Relaxed crystal structures

AgTeF6 (Fm-3m), relaxed in r2SCAN:
{"group": "Fm-3m", "cell": {"a": 8.6}, "sites": [["Ag", "4a", 0, 0, 0], ["Te", "4b", 0.5, 0.5, 0.5], ["F", "24e", 0.2688, 0, 0]]}

NaAgF4 (I4/mcm), relaxed in r2SCAN:
{"group": "I4/mcm", "cell": {"a": 5.497, "c": 10.46}, "sites": [["Na", "4a", 0, 0, 0.25], ["Ag", "4d", 0, 0.5, 0], ["F", "16l", 0.1792, 0.6792, 0.1273]]}

Ag3F8 (P-1), relaxed in r2SCAN:
{"group": "P-1", "cell": {"a": 5.032, "b": 6.115, "c": 6.438, "alpha": 52.55, "beta": 88.31, "gamma": 97.04}, "sites": [["Ag", "1a", 0, 0, 0], ["Ag", "2i", 0.2496, 0.3368, 0.2952], ["F", "2i", 0.2395, 0.4247, -0.0466], ["F", "2i", 0.7214, 0.2677, -0.1391], ["F", "2i", 0.2581, 0.255, 0.6392], ["F", "2i", 0.764, 0.0449, 0.5629]]}

K2AgF6 (I4/mmm), relaxed in r2SCAN:
{"group": "I4/mmm", "cell": {"a": 5.684, "c": 8.755}, "sites": [["Ag", "2a", 0, 0, 0], ["K", "4d", 0, 0.5, 0.25], ["F", "8h", 0.239, 0.239, 0], ["F", "4e", 0, 0, 0.2381]]}

BaAgF6 (C2/m), relaxed in r2SCAN:
{"group": "C2/m", "cell": {"a": 6.774, "b": 7.663, "c": 4.734, "beta": 103.66}, "sites": [["Ag", "2a", 0, 0, 0], ["Ba", "2d", 0, 0.5, 0.5], ["F", "4i", 0.2921, 0, -0.0756], ["F", "8j", 0.1118, 0.1728, 0.2888]]}

AgCdF5 (C2/c), relaxed in r2SCAN:
{"group": "C2/c", "cell": {"a": 9.137, "b": 6.618, "c": 7.833, "beta": 114.9}, "sites": [["Ag", "4a", 0, 0, 0], ["Cd", "4e", 0, 0.5408, 0.25], ["F", "4e", 0, 0.9065, 0.25], ["F", "8f", -0.0205, 0.3103, 0.0246], ["F", "8f", 0.2435, 0.0433, 0.1331]]}

AgMgF5 (Imma), relaxed in r2SCAN:
{"group": "Imma", "cell": {"a": 11.105, "b": 7.18, "c": 5.534}, "sites": [["Mg", "4a", 0, 0, 0], ["Ag", "4c", 0.25, 0.25, 0.25], ["F", "4e", 0, 0.25, 0.8939], ["F", "16j", 0.131, 0.0567, 0.2449]]}

Ag3F8 (P-1), relaxed in r2SCAN:
{"group": "P-1", "cell": {"a": 7.279, "b": 8.194, "c": 5.338, "alpha": 48.5, "beta": 46.14, "gamma": 71.2}, "sites": [["Ag", "1a", 0, 0, 0], ["Ag", "1d", 0.5, 0, 0], ["Ag", "1c", 0, 0.5, 0], ["F", "2i", -0.1004, 0.3132, -0.0035], ["F", "2i", 0.3484, 0.1189, -0.2954], ["F", "2i", 0.1325, 0.1554, 0.4124], ["F", "2i", 0.6702, 0.3278, -0.3596]]}
